Relaxed point defects in Si6Se (Cmcm)

Each is one defect in a periodic cell, named by the atoms that it adds and removes. Nearby atoms may have rearranged, and its site needn't be the most stable one. Unless it was free, the lattice is the bulk crystal's, which may come from another functional.

One Si vacancy (Se18Si107, charge -2), loosely relaxed in r2SCAN+rVV10:
125
Lattice="0 0 11.2414 -11.6164 0 0 -5.8082 -20.4387 0" pbc="T T T"
Si -13.547 -19.72 0.937
Si -9.685 -19.72 0.937
Si -5.807 -19.707 0.938
Si -15.481 -18.363 0.936
Si -11.616 -18.364 0.936
Si -7.752 -18.364 0.938
Si -5.81 -14.202 0.934
Si -13.091 -14.077 0.929
Si -10.146 -14.076 0.942
Si -15.286 -13.009 0.938
Si -7.952 -13.009 0.945
Se -13.525 -8.919 0.938
Se -9.701 -8.92 0.938
Se -5.807 -8.901 0.938
Si -11.614 -4.77 0.935
Si -7.742 -4.767 0.936
Si -3.869 -4.767 0.934
Si -9.679 -3.423 0.937
Si -5.806 -3.421 0.936
Si -1.933 -3.422 0.934
Si -13.509 -15.588 2.737
Si -9.721 -15.588 2.745
Se -11.611 -12.045 2.684
Si -11.615 -16.987 2.824
Si -15.452 -16.944 2.792
Si -7.778 -16.947 2.794
Si -5.808 -15.641 2.779
Se -7.79 -11.566 2.827
Se -3.831 -11.569 2.822
Si -13.545 -7.5 2.811
Si -9.681 -7.5 2.811
Si -5.805 -7.486 2.816
Si -11.613 -6.163 2.807
Si -7.746 -6.165 2.806
Si -3.864 -6.164 2.804
Si -9.68 -2.028 2.807
Si -5.808 -2.028 2.809
Si -1.934 -2.029 2.806
Si -11.616 -0.679 2.803
Si -7.746 -0.68 2.807
Si -3.869 -0.682 2.807
Si -13.558 -19.73 4.682
Si -9.674 -19.732 4.681
Si -5.809 -19.726 4.672
Si -15.492 -18.376 4.653
Si -11.615 -18.396 4.675
Si -7.743 -18.376 4.658
Si -13.532 -14.322 4.695
Si -9.702 -14.323 4.701
Si -5.807 -14.278 4.675
Si -11.619 -12.965 4.718
Si -7.773 -12.987 4.691
Si -3.843 -12.985 4.691
Se -13.529 -8.923 4.679
Se -9.698 -8.925 4.677
Se -5.807 -8.912 4.685
Si -11.614 -4.77 4.681
Si -7.744 -4.771 4.681
Si -3.867 -4.771 4.681
Si -9.68 -3.42 4.682
Si -5.806 -3.424 4.682
Si -1.932 -3.421 4.681
Si -9.686 -7.498 6.549
Si -5.807 -7.479 6.55
Si -15.503 -17.033 6.555
Si -11.615 -17.024 6.557
Si -7.73 -17.031 6.56
Si -13.574 -15.709 6.551
Si -9.659 -15.706 6.559
Si -5.808 -15.664 6.559
Se -7.741 -11.552 6.554
Se -3.873 -11.553 6.555
Se -11.618 -11.52 6.559
Si -13.544 -7.497 6.551
Si -11.615 -6.159 6.557
Si -7.75 -6.162 6.558
Si -3.864 -6.162 6.558
Si -9.685 -2.03 6.558
Si -5.807 -2.028 6.557
Si -1.93 -2.031 6.556
Si -11.616 -0.672 6.558
Si -7.75 -0.684 6.556
Si -3.864 -0.685 6.556
Si -13.555 -19.732 8.432
Si -9.674 -19.733 8.432
Si -5.806 -19.725 8.444
Si -11.615 -18.398 8.438
Si -13.529 -14.325 8.41
Si -9.7 -14.322 8.417
Si -5.808 -14.277 8.442
Si -11.616 -12.969 8.396
Si -7.772 -12.984 8.417
Si -3.842 -12.987 8.417
Se -13.531 -8.914 8.429
Se -9.701 -8.911 8.431
Se -5.809 -8.901 8.422
Si -11.615 -4.769 8.432
Si -7.745 -4.769 8.433
Si -3.869 -4.769 8.432
Si -9.681 -3.42 8.433
Si -5.807 -3.422 8.431
Si -1.933 -3.419 8.433
Si -15.488 -18.376 8.458
Si -7.741 -18.377 8.461
Si -11.615 -16.988 10.289
Si -15.452 -16.946 10.321
Si -7.782 -16.948 10.323
Si -5.809 -15.645 10.334
Se -7.791 -11.579 10.295
Se -3.832 -11.576 10.29
Si -13.547 -7.501 10.305
Si -9.682 -7.501 10.307
Si -5.806 -7.487 10.301
Si -11.615 -6.164 10.304
Si -7.747 -6.165 10.307
Si -3.865 -6.165 10.306
Si -9.68 -2.029 10.308
Si -5.807 -2.028 10.305
Si -1.933 -2.027 10.306
Si -11.614 -0.678 10.314
Si -7.745 -0.682 10.308
Si -3.869 -0.681 10.308
Si -13.508 -15.589 10.368
Si -9.724 -15.587 10.375
Se -11.628 -12.064 10.439

One Si vacancy (Se18Si107, charge -4), loosely relaxed in r2SCAN+rVV10:
125
Lattice="0 0 11.2414 -11.6164 0 0 -5.8082 -20.4387 0" pbc="T T T"
Si -5.809 -19.706 0.937
Si -13.182 -19.451 0.948
Si -10.057 -19.445 0.937
Si -15.389 -18.489 0.938
Si -7.846 -18.488 0.933
Si -13.549 -14.382 0.939
Si -9.68 -14.379 0.938
Si -5.808 -14.336 0.938
Si -11.615 -13.051 0.936
Si -7.762 -13.035 0.94
Si -3.851 -13.039 0.934
Se -13.55 -8.853 0.937
Se -9.681 -8.853 0.937
Se -5.807 -8.857 0.939
Si -11.615 -4.712 0.934
Si -7.738 -4.713 0.935
Si -3.876 -4.712 0.933
Si -9.678 -3.372 0.936
Si -5.808 -3.36 0.937
Si -1.937 -3.372 0.935
Si -11.615 -17.383 2.311
Si -7.728 -0.582 2.704
Si -3.896 -0.576 2.698
Si -15.462 -17.049 2.776
Si -7.771 -17.05 2.772
Si -13.439 -15.832 2.773
Si -9.791 -15.829 2.773
Si -5.81 -15.745 2.799
Se -11.617 -11.608 2.81
Se -7.745 -11.602 2.816
Se -3.869 -11.612 2.815
Si -13.553 -7.432 2.814
Si -9.682 -7.434 2.817
Si -5.809 -7.434 2.816
Si -11.616 -6.103 2.809
Si -7.745 -6.106 2.808
Si -3.873 -6.106 2.806
Si -9.647 -1.966 2.795
Si -5.809 -1.956 2.801
Si -1.978 -1.964 2.793
Si -11.62 -0.679 2.792
Si -11.619 -18.33 4.541
Si -13.529 -14.397 4.634
Si -9.696 -14.394 4.633
Si -13.518 -19.732 4.657
Si -9.719 -19.732 4.653
Si -5.81 -19.736 4.673
Si -15.474 -18.415 4.668
Si -7.762 -18.415 4.665
Si -5.806 -14.349 4.669
Si -7.765 -13.053 4.669
Si -3.844 -13.057 4.671
Si -11.613 -13.045 4.68
Se -13.553 -8.861 4.683
Se -9.682 -8.863 4.686
Se -5.809 -8.865 4.689
Si -11.615 -4.704 4.68
Si -7.74 -4.712 4.682
Si -3.874 -4.711 4.68
Si -9.672 -3.361 4.668
Si -5.807 -3.362 4.665
Si -1.943 -3.361 4.666
Si -15.477 -17.05 6.559
Si -11.616 -17.103 6.555
Si -7.755 -17.051 6.556
Si -13.527 -15.724 6.556
Si -9.704 -15.723 6.554
Si -5.808 -15.722 6.557
Se -11.614 -11.614 6.557
Se -7.751 -11.629 6.555
Se -3.857 -11.634 6.561
Si -13.55 -7.426 6.552
Si -9.681 -7.426 6.553
Si -5.807 -7.431 6.555
Si -11.615 -6.095 6.558
Si -7.743 -6.101 6.559
Si -3.872 -6.1 6.557
Si -9.667 -1.995 6.559
Si -5.808 -2.001 6.558
Si -1.949 -1.995 6.557
Si -11.616 -0.67 6.558
Si -7.734 -0.645 6.561
Si -3.882 -0.644 6.557
Si -5.806 -19.735 8.442
Si -15.471 -18.414 8.45
Si -7.759 -18.415 8.448
Si -5.809 -14.349 8.445
Si -7.767 -13.051 8.443
Si -3.849 -13.056 8.446
Si -11.617 -13.044 8.435
Se -13.549 -8.855 8.423
Se -9.677 -8.856 8.424
Se -5.805 -8.862 8.422
Si -11.616 -4.702 8.436
Si -7.739 -4.711 8.436
Si -3.875 -4.711 8.435
Si -1.942 -3.361 8.448
Si -13.515 -19.732 8.465
Si -9.714 -19.733 8.461
Si -13.534 -14.394 8.475
Si -9.698 -14.391 8.473
Si -9.672 -3.36 8.451
Si -5.807 -3.36 8.451
Si -11.614 -18.331 8.567
Si -15.458 -17.048 10.342
Si -7.769 -17.047 10.338
Si -13.442 -15.822 10.338
Si -9.785 -15.819 10.337
Si -5.805 -15.743 10.317
Se -11.616 -11.605 10.305
Se -7.745 -11.606 10.301
Se -3.87 -11.605 10.3
Si -13.55 -7.434 10.3
Si -9.68 -7.434 10.3
Si -5.807 -7.438 10.301
Si -11.615 -6.105 10.302
Si -7.743 -6.109 10.306
Si -3.872 -6.109 10.305
Si -9.64 -1.962 10.322
Si -5.808 -1.954 10.316
Si -1.974 -1.963 10.32
Si -11.616 -0.679 10.323
Si -7.722 -0.574 10.422
Si -3.892 -0.575 10.419
Si -11.609 -17.358 10.777

One Si vacancy (Se18Si107, charge -1, atomic moments summing to 0.4 μB), loosely relaxed in r2SCAN+rVV10:
125
Lattice="0 0 11.2414 -11.6164 0 0 -5.8082 -20.4387 0" pbc="T T T"
Si -13.548 -19.721 0.935
Si -9.683 -19.721 0.934
Si -5.808 -19.728 0.936
Si -15.49 -18.381 0.936
Si -11.616 -18.367 0.935
Si -7.743 -18.382 0.939
Si -5.808 -14.213 0.937
Si -13.336 -14.063 0.913
Si -7.829 -12.921 0.937
Si -3.788 -12.92 0.937
Se -13.527 -8.91 0.93
Se -9.703 -8.909 0.93
Se -5.808 -8.901 0.932
Si -11.615 -4.758 0.937
Si -7.741 -4.761 0.937
Si -3.872 -4.761 0.936
Si -9.676 -3.418 0.937
Si -5.806 -3.414 0.936
Si -1.937 -3.417 0.935
Si -9.898 -14.061 0.961
Se -11.583 -12.426 2.503
Si -13.529 -15.589 2.745
Si -15.461 -16.96 2.784
Si -11.615 -16.971 2.807
Si -7.759 -16.965 2.79
Si -9.693 -15.599 2.767
Si -5.803 -15.639 2.792
Se -7.794 -11.517 2.839
Se -3.81 -11.506 2.834
Si -13.547 -7.486 2.805
Si -9.684 -7.485 2.805
Si -5.806 -7.474 2.803
Si -7.746 -6.154 2.809
Si -3.866 -6.153 2.809
Si -11.615 -6.149 2.809
Si -9.677 -2.026 2.806
Si -5.807 -2.023 2.809
Si -1.937 -2.025 2.805
Si -11.616 -0.688 2.803
Si -7.744 -0.679 2.805
Si -3.871 -0.679 2.804
Si -13.553 -19.727 4.676
Si -9.677 -19.726 4.674
Si -5.805 -19.73 4.665
Si -15.491 -18.383 4.652
Si -11.616 -18.386 4.665
Si -7.737 -18.384 4.658
Si -13.557 -14.331 4.705
Si -9.664 -14.336 4.722
Si -5.805 -14.263 4.678
Si -11.608 -13.048 4.734
Si -7.76 -12.958 4.701
Si -3.849 -12.961 4.686
Se -13.535 -8.903 4.679
Se -9.694 -8.901 4.68
Se -5.805 -8.884 4.682
Si -11.617 -4.753 4.681
Si -7.747 -4.757 4.683
Si -3.868 -4.757 4.682
Si -9.681 -3.407 4.684
Si -5.808 -3.413 4.684
Si -1.936 -3.407 4.683
Si -13.583 -15.732 6.547
Se -3.873 -11.534 6.549
Si -15.514 -17.043 6.554
Si -11.615 -17.031 6.556
Si -7.716 -17.044 6.56
Si -9.646 -15.734 6.567
Si -5.807 -15.661 6.557
Se -11.619 -11.558 6.56
Se -7.745 -11.534 6.567
Si -13.543 -7.487 6.56
Si -9.688 -7.487 6.562
Si -5.807 -7.471 6.558
Si -7.749 -6.154 6.553
Si -3.865 -6.154 6.554
Si -11.616 -6.147 6.553
Si -9.681 -2.015 6.558
Si -5.807 -2.019 6.558
Si -1.934 -2.015 6.556
Si -11.616 -0.664 6.558
Si -7.744 -0.671 6.558
Si -3.87 -0.67 6.556
Si -13.552 -19.726 8.44
Si -9.677 -19.725 8.439
Si -11.615 -18.384 8.448
Si -13.566 -14.338 8.394
Si -9.671 -14.333 8.409
Si -5.808 -14.263 8.437
Si -11.622 -13.052 8.384
Si -7.766 -12.961 8.43
Si -3.853 -12.96 8.414
Se -13.538 -8.911 8.436
Se -9.696 -8.912 8.437
Se -5.811 -8.89 8.43
Si -11.616 -4.758 8.429
Si -7.747 -4.761 8.427
Si -3.867 -4.76 8.427
Si -9.68 -3.411 8.428
Si -5.807 -3.417 8.428
Si -1.934 -3.41 8.427
Si -5.807 -19.729 8.451
Si -15.492 -18.383 8.455
Si -7.739 -18.381 8.463
Si -15.473 -16.967 10.325
Si -11.615 -16.969 10.305
Si -7.77 -16.961 10.332
Si -13.541 -15.601 10.349
Si -5.812 -15.64 10.324
Se -7.814 -11.505 10.282
Se -3.82 -11.517 10.276
Si -13.548 -7.482 10.302
Si -9.684 -7.482 10.303
Si -5.808 -7.473 10.305
Si -7.746 -6.151 10.304
Si -3.869 -6.151 10.304
Si -11.616 -6.147 10.305
Si -9.677 -2.029 10.307
Si -5.807 -2.026 10.303
Si -1.937 -2.028 10.306
Si -11.615 -0.69 10.311
Si -7.743 -0.682 10.308
Si -3.87 -0.682 10.307
Si -9.7 -15.586 10.372
Se -11.646 -12.45 10.625

One Si vacancy (Se18Si107, charge -3, atomic moments summing to 0.4 μB), relaxed in r2SCAN+rVV10:
125
Lattice="0 0 11.2414 -11.6164 0 0 -5.8082 -20.4387 0" pbc="T T T"
Si -5.807 -19.724 0.936
Si -9.928 -19.522 0.925
Si -15.434 -18.477 0.941
Si -7.798 -18.477 0.934
Si -13.572 -14.315 0.936
Si -9.66 -14.315 0.937
Si -5.808 -14.312 0.938
Si -11.616 -13.014 0.936
Si -7.746 -12.985 0.936
Si -3.871 -12.986 0.935
Se -13.547 -8.88 0.931
Se -9.677 -8.879 0.933
Se -5.805 -8.886 0.933
Si -11.616 -4.739 0.937
Si -7.739 -4.733 0.937
Si -3.877 -4.734 0.936
Si -9.682 -3.396 0.936
Si -5.808 -3.38 0.936
Si -1.934 -3.396 0.935
Si -13.304 -19.523 0.958
Si -11.631 -17.249 2.274
Si -7.747 -0.625 2.725
Si -3.879 -0.613 2.711
Si -15.477 -17.035 2.774
Si -7.765 -17.036 2.769
Si -13.486 -15.77 2.757
Si -9.76 -15.775 2.754
Si -5.813 -15.72 2.802
Se -11.616 -11.574 2.81
Se -7.742 -11.577 2.829
Se -3.876 -11.577 2.828
Si -9.68 -7.45 2.808
Si -5.807 -7.455 2.807
Si -13.552 -7.45 2.805
Si -11.616 -6.122 2.816
Si -7.742 -6.124 2.813
Si -3.873 -6.122 2.812
Si -9.662 -2 2.803
Si -5.809 -1.972 2.797
Si -1.963 -1.992 2.797
Si -11.618 -0.689 2.795
Si -11.62 -18.359 4.499
Si -13.528 -19.74 4.648
Si -9.709 -19.738 4.64
Si -13.535 -14.377 4.648
Si -9.699 -14.379 4.644
Si -5.81 -19.736 4.671
Si -15.476 -18.41 4.663
Si -7.76 -18.408 4.658
Si -5.809 -14.332 4.674
Si -11.617 -13.028 4.666
Si -7.765 -13.033 4.678
Si -3.853 -13.033 4.676
Se -13.549 -8.867 4.683
Se -9.676 -8.871 4.684
Se -5.806 -8.874 4.686
Si -11.617 -4.723 4.688
Si -7.738 -4.724 4.683
Si -3.876 -4.723 4.684
Si -9.676 -3.382 4.68
Si -5.807 -3.369 4.668
Si -1.941 -3.377 4.675
Si -15.48 -17.05 6.559
Si -11.616 -17.103 6.557
Si -7.751 -17.05 6.555
Si -13.53 -15.724 6.557
Si -9.701 -15.724 6.555
Si -5.807 -15.713 6.557
Se -11.616 -11.619 6.556
Se -7.76 -11.604 6.558
Se -3.858 -11.606 6.557
Si -5.806 -7.45 6.56
Si -13.552 -7.448 6.561
Si -9.678 -7.447 6.559
Si -11.615 -6.121 6.557
Si -7.741 -6.119 6.556
Si -3.872 -6.119 6.555
Si -9.666 -1.998 6.56
Si -5.808 -2.001 6.558
Si -1.95 -1.997 6.557
Si -11.616 -0.669 6.559
Si -7.732 -0.641 6.564
Si -3.885 -0.641 6.554
Si -5.806 -19.734 8.445
Si -5.808 -14.333 8.441
Si -11.617 -13.025 8.448
Si -7.762 -13.03 8.438
Si -3.854 -13.031 8.438
Se -13.551 -8.879 8.431
Se -9.677 -8.877 8.429
Se -5.807 -8.882 8.428
Si -11.611 -4.725 8.427
Si -7.734 -4.726 8.43
Si -3.874 -4.726 8.43
Si -9.67 -3.379 8.44
Si -5.805 -3.37 8.447
Si -1.937 -3.383 8.435
Si -13.524 -19.736 8.477
Si -9.703 -19.739 8.469
Si -15.474 -18.407 8.457
Si -7.756 -18.407 8.452
Si -13.535 -14.375 8.466
Si -9.697 -14.372 8.462
Si -11.612 -18.358 8.612
Si -15.468 -17.035 10.347
Si -7.756 -17.035 10.342
Si -5.804 -15.72 10.315
Se -11.62 -11.572 10.306
Se -7.745 -11.573 10.288
Se -3.881 -11.574 10.287
Si -5.806 -7.455 10.302
Si -13.55 -7.45 10.301
Si -9.677 -7.45 10.302
Si -11.614 -6.122 10.3
Si -7.74 -6.124 10.302
Si -3.871 -6.124 10.302
Si -9.651 -1.992 10.317
Si -5.806 -1.971 10.317
Si -1.955 -1.998 10.312
Si -11.613 -0.69 10.319
Si -13.477 -15.768 10.355
Si -9.743 -15.763 10.352
Si -7.735 -0.61 10.407
Si -3.87 -0.621 10.393
Si -11.602 -17.231 10.823

One Se vacancy (Se17Si108, charge -2), loosely relaxed in r2SCAN+rVV10:
125
Lattice="0 0 11.2414 -11.6164 0 0 -5.8082 -20.4387 0" pbc="T T T"
Si -13.552 -19.744 0.935
Si -9.68 -19.744 0.934
Si -5.809 -19.745 0.935
Si -15.489 -18.4 0.936
Si -11.617 -18.399 0.935
Si -7.745 -18.399 0.934
Si -13.553 -14.268 0.936
Si -9.681 -14.269 0.937
Si -5.809 -14.272 0.935
Si -11.616 -12.941 0.931
Si -7.745 -12.94 0.937
Si -3.873 -12.94 0.931
Se -13.643 -8.873 0.932
Se -9.594 -8.873 0.935
Si -11.617 -4.757 0.934
Si -7.735 -4.809 0.938
Si -3.882 -4.808 0.936
Si -9.659 -3.443 0.937
Si -5.809 -3.446 0.936
Si -1.958 -3.443 0.934
Si -5.814 -7.727 2.62
Si -15.488 -17.009 2.809
Si -11.617 -17.008 2.81
Si -7.744 -17.009 2.808
Si -13.553 -15.661 2.81
Si -9.68 -15.663 2.809
Si -5.808 -15.663 2.809
Se -11.613 -11.525 2.809
Se -7.723 -11.509 2.801
Se -3.883 -11.514 2.799
Si -13.603 -7.435 2.807
Si -9.635 -7.436 2.813
Si -11.619 -6.158 2.8
Si -7.636 -6.201 2.817
Si -3.989 -6.204 2.813
Si -9.68 -2.041 2.806
Si -5.81 -2.045 2.805
Si -1.94 -2.042 2.805
Si -11.619 -0.699 2.807
Si -7.743 -0.697 2.808
Si -3.876 -0.697 2.807
Si -13.552 -19.745 4.682
Si -9.68 -19.746 4.682
Si -5.808 -19.744 4.681
Si -15.488 -18.4 4.681
Si -11.616 -18.399 4.683
Si -7.744 -18.399 4.682
Si -13.557 -14.264 4.681
Si -9.677 -14.265 4.68
Si -5.808 -14.268 4.681
Si -11.616 -12.941 4.686
Si -7.74 -12.932 4.676
Si -3.876 -12.93 4.68
Se -13.528 -8.865 4.683
Se -9.676 -8.875 4.683
Se -5.785 -8.901 4.733
Si -11.619 -4.758 4.675
Si -7.745 -4.776 4.66
Si -3.882 -4.783 4.659
Si -9.674 -3.425 4.682
Si -5.812 -3.427 4.684
Si -1.95 -3.428 4.68
Si -15.489 -17.009 6.556
Si -11.618 -17.004 6.554
Si -7.745 -17.008 6.556
Si -13.556 -15.659 6.555
Si -9.68 -15.659 6.555
Si -5.809 -15.661 6.556
Se -11.614 -11.52 6.561
Se -7.729 -11.52 6.557
Se -3.885 -11.52 6.561
Si -13.571 -7.451 6.56
Si -9.666 -7.45 6.553
Si -5.81 -7.524 6.561
Si -11.618 -6.143 6.555
Si -7.718 -6.143 6.553
Si -3.902 -6.144 6.555
Si -9.685 -2.035 6.556
Si -5.809 -2.039 6.556
Si -1.932 -2.036 6.555
Si -11.617 -0.692 6.556
Si -7.746 -0.696 6.557
Si -3.871 -0.696 6.557
Si -13.552 -19.745 8.431
Si -9.68 -19.744 8.43
Si -5.809 -19.744 8.431
Si -15.489 -18.4 8.431
Si -11.616 -18.398 8.427
Si -7.744 -18.398 8.431
Si -13.558 -14.267 8.432
Si -9.678 -14.267 8.432
Si -5.811 -14.27 8.432
Si -11.618 -12.944 8.432
Si -7.742 -12.932 8.435
Si -3.878 -12.934 8.437
Se -13.561 -8.875 8.431
Se -9.712 -8.869 8.427
Se -5.839 -8.911 8.382
Si -11.615 -4.759 8.437
Si -3.873 -4.778 8.449
Si -9.666 -3.43 8.43
Si -5.806 -3.427 8.427
Si -1.944 -3.426 8.428
Si -7.734 -4.786 8.452
Si -15.488 -17.009 10.304
Si -11.618 -17.008 10.302
Si -7.747 -17.008 10.303
Si -13.554 -15.662 10.305
Si -9.683 -15.662 10.304
Si -5.809 -15.665 10.304
Se -11.617 -11.517 10.302
Se -7.731 -11.512 10.312
Se -3.891 -11.508 10.311
Si -13.599 -7.434 10.299
Si -9.63 -7.436 10.301
Si -11.614 -6.159 10.311
Si -7.629 -6.203 10.301
Si -3.98 -6.198 10.296
Si -9.677 -2.044 10.306
Si -5.808 -2.047 10.308
Si -1.937 -2.043 10.306
Si -11.615 -0.7 10.304
Si -7.742 -0.698 10.304
Si -3.875 -0.698 10.303
Si -5.801 -7.725 10.488

One Se vacancy (Se17Si108, charge -1, atomic moments summing to 0.4 μB), loosely relaxed in r2SCAN+rVV10:
125
Lattice="0 0 11.2414 -11.6164 0 0 -5.8082 -20.4387 0" pbc="T T T"
Si -13.553 -19.744 0.937
Si -9.681 -19.744 0.937
Si -5.809 -19.744 0.937
Si -15.489 -18.401 0.937
Si -11.617 -18.399 0.935
Si -7.745 -18.399 0.935
Si -13.553 -14.273 0.935
Si -9.682 -14.274 0.933
Si -5.81 -14.275 0.934
Si -11.617 -12.944 0.944
Si -7.746 -12.945 0.946
Si -3.873 -12.947 0.934
Se -13.637 -8.898 0.941
Se -9.596 -8.902 0.943
Si -11.615 -4.762 0.932
Si -7.743 -4.787 0.934
Si -3.874 -4.786 0.934
Si -9.67 -3.432 0.935
Si -5.809 -3.435 0.935
Si -1.945 -3.433 0.934
Si -5.809 -7.612 2.679
Si -15.49 -17.01 2.81
Si -11.617 -17.01 2.81
Si -7.746 -17.01 2.809
Si -13.553 -15.664 2.81
Si -9.681 -15.663 2.809
Si -5.81 -15.664 2.81
Se -11.611 -11.517 2.813
Se -7.728 -11.507 2.804
Se -3.876 -11.516 2.798
Si -13.581 -7.456 2.807
Si -9.653 -7.455 2.806
Si -11.617 -6.159 2.801
Si -7.682 -6.181 2.809
Si -3.936 -6.182 2.808
Si -9.681 -2.041 2.808
Si -5.81 -2.042 2.807
Si -1.939 -2.042 2.808
Si -11.618 -0.698 2.809
Si -7.745 -0.696 2.81
Si -3.875 -0.697 2.809
Si -13.554 -19.742 4.682
Si -9.68 -19.742 4.681
Si -5.81 -19.745 4.682
Si -15.491 -18.399 4.684
Si -11.617 -18.398 4.685
Si -7.745 -18.398 4.683
Si -13.557 -14.268 4.681
Si -9.678 -14.268 4.681
Si -5.808 -14.27 4.682
Si -11.617 -12.944 4.68
Si -7.741 -12.936 4.675
Si -3.875 -12.934 4.676
Se -13.533 -8.889 4.673
Se -9.677 -8.893 4.67
Se -5.795 -8.909 4.688
Si -11.618 -4.767 4.679
Si -7.738 -4.779 4.676
Si -3.884 -4.78 4.674
Si -9.674 -3.432 4.68
Si -5.81 -3.424 4.686
Si -1.946 -3.433 4.68
Si -13.56 -7.47 6.547
Si -9.673 -7.472 6.543
Si -15.49 -17.008 6.558
Si -11.617 -17.005 6.557
Si -7.746 -17.008 6.557
Si -13.555 -15.659 6.557
Si -9.68 -15.658 6.558
Si -5.81 -15.661 6.557
Se -11.616 -11.52 6.551
Se -7.735 -11.519 6.55
Se -3.88 -11.525 6.559
Si -5.809 -7.518 6.553
Si -11.617 -6.153 6.558
Si -7.729 -6.16 6.558
Si -3.89 -6.16 6.557
Si -9.68 -2.043 6.555
Si -5.81 -2.033 6.555
Si -1.937 -2.043 6.556
Si -11.617 -0.7 6.554
Si -7.747 -0.693 6.555
Si -3.871 -0.694 6.554
Si -13.552 -19.745 8.43
Si -9.679 -19.744 8.429
Si -5.808 -19.748 8.428
Si -15.489 -18.403 8.429
Si -11.616 -18.401 8.427
Si -7.743 -18.401 8.429
Si -13.557 -14.267 8.433
Si -9.679 -14.267 8.435
Si -5.81 -14.269 8.433
Si -11.618 -12.943 8.424
Si -7.743 -12.934 8.428
Si -3.877 -12.935 8.439
Se -13.557 -8.875 8.431
Se -9.7 -8.87 8.432
Se -5.822 -8.902 8.423
Si -11.616 -4.763 8.434
Si -7.731 -4.777 8.438
Si -3.88 -4.777 8.438
Si -9.67 -3.431 8.433
Si -5.806 -3.42 8.426
Si -1.945 -3.429 8.433
Si -15.489 -17.014 10.302
Si -11.619 -17.011 10.301
Si -7.744 -17.011 10.302
Si -13.556 -15.666 10.303
Si -9.682 -15.668 10.302
Si -5.807 -15.667 10.302
Se -11.619 -11.534 10.306
Se -7.738 -11.527 10.315
Se -3.886 -11.513 10.316
Si -13.581 -7.459 10.312
Si -9.654 -7.461 10.317
Si -11.617 -6.162 10.307
Si -7.685 -6.184 10.301
Si -3.934 -6.182 10.301
Si -9.678 -2.04 10.304
Si -5.808 -2.039 10.306
Si -1.937 -2.038 10.305
Si -11.615 -0.697 10.305
Si -7.743 -0.694 10.305
Si -3.874 -0.694 10.304
Si -5.809 -7.609 10.433

One interstitial Si atom (Se18Si109, charge +2), loosely relaxed in r2SCAN+rVV10:
127
Lattice="0 0 11.2414 -11.6164 0 0 -5.8082 -20.4387 0" pbc="T T T"
Si -13.562 -19.746 0.937
Si -9.69 -19.744 0.936
Si -5.819 -19.743 0.937
Si -15.499 -18.405 0.936
Si -11.628 -18.403 0.937
Si -7.757 -18.401 0.935
Si -13.652 -14.35 0.94
Si -9.708 -14.266 0.936
Si -5.775 -14.336 0.935
Si -11.735 -13.054 0.928
Si -7.699 -13.035 0.933
Si -3.902 -12.942 0.934
Se -13.413 -8.897 0.938
Se -5.651 -8.905 0.937
Se -9.331 -8.718 0.943
Si -11.621 -4.759 0.937
Si -7.76 -4.766 0.936
Si -3.882 -4.77 0.935
Si -9.688 -3.415 0.937
Si -5.817 -3.427 0.937
Si -1.947 -3.424 0.937
Si -9.747 -11.167 0.96
Si -15.507 -17.037 2.827
Si -11.632 -17.014 2.81
Si -7.759 -17.012 2.808
Si -13.58 -15.693 2.834
Si -9.698 -15.665 2.812
Si -5.816 -15.686 2.827
Se -11.766 -11.547 2.774
Se -7.677 -11.539 2.784
Se -3.899 -11.518 2.803
Si -13.566 -7.491 2.822
Si -5.804 -7.491 2.813
Si -3.882 -6.157 2.809
Si -11.656 -6.141 2.816
Si -7.734 -6.141 2.823
Si -9.69 -2.031 2.814
Si -5.816 -2.037 2.811
Si -1.945 -2.037 2.811
Si -11.63 -0.691 2.812
Si -7.752 -0.693 2.813
Si -3.882 -0.694 2.809
Si -9.697 -7.407 2.938
Si -13.559 -19.744 4.688
Si -9.692 -19.745 4.685
Si -5.828 -19.744 4.688
Si -15.504 -18.415 4.697
Si -11.625 -18.398 4.687
Si -7.764 -18.397 4.685
Si -13.581 -14.269 4.682
Si -9.697 -14.266 4.68
Si -5.816 -14.267 4.68
Si -11.637 -12.955 4.736
Si -7.761 -12.95 4.737
Si -3.891 -12.93 4.688
Se -13.562 -8.921 4.681
Se -9.688 -8.923 4.692
Se -5.812 -8.918 4.677
Si -11.612 -4.759 4.696
Si -7.731 -4.754 4.698
Si -3.863 -4.773 4.686
Si -9.675 -3.42 4.686
Si -5.793 -3.42 4.688
Si -1.937 -3.423 4.686
Si -15.509 -17.005 6.557
Si -11.631 -17.005 6.558
Si -7.764 -17.006 6.557
Si -13.568 -15.663 6.557
Si -9.699 -15.657 6.557
Si -5.833 -15.659 6.557
Se -11.644 -11.494 6.56
Se -7.759 -11.483 6.558
Se -3.889 -11.511 6.558
Si -13.552 -7.496 6.555
Si -9.676 -7.482 6.556
Si -5.805 -7.499 6.556
Si -11.617 -6.167 6.559
Si -7.733 -6.164 6.558
Si -3.87 -6.169 6.556
Si -9.683 -2.03 6.557
Si -5.803 -2.032 6.557
Si -1.94 -2.037 6.558
Si -11.627 -0.696 6.558
Si -7.742 -0.696 6.557
Si -3.873 -0.692 6.558
Si -13.558 -19.744 8.427
Si -9.691 -19.744 8.431
Si -5.825 -19.743 8.426
Si -15.501 -18.413 8.417
Si -11.624 -18.399 8.428
Si -7.762 -18.398 8.429
Si -13.591 -14.27 8.432
Si -9.704 -14.265 8.435
Si -5.825 -14.268 8.434
Si -11.646 -12.955 8.385
Si -7.768 -12.951 8.379
Si -3.899 -12.93 8.428
Se -13.565 -8.919 8.429
Se -9.693 -8.92 8.421
Se -5.818 -8.916 8.435
Si -11.61 -4.759 8.421
Si -7.728 -4.755 8.42
Si -3.862 -4.774 8.427
Si -9.673 -3.421 8.428
Si -5.792 -3.42 8.427
Si -1.936 -3.424 8.43
Si -9.698 -7.412 10.183
Si -15.507 -17.036 10.288
Si -11.636 -17.015 10.305
Si -7.763 -17.011 10.304
Si -13.582 -15.69 10.284
Si -9.703 -15.665 10.302
Si -5.819 -15.687 10.286
Se -11.761 -11.539 10.335
Se -7.668 -11.543 10.328
Se -3.891 -11.515 10.312
Si -13.565 -7.494 10.294
Si -5.803 -7.492 10.302
Si -3.88 -6.159 10.304
Si -11.656 -6.143 10.301
Si -7.734 -6.144 10.292
Si -9.688 -2.032 10.301
Si -5.815 -2.037 10.304
Si -1.942 -2.037 10.304
Si -11.626 -0.691 10.302
Si -7.751 -0.693 10.302
Si -3.879 -0.695 10.305
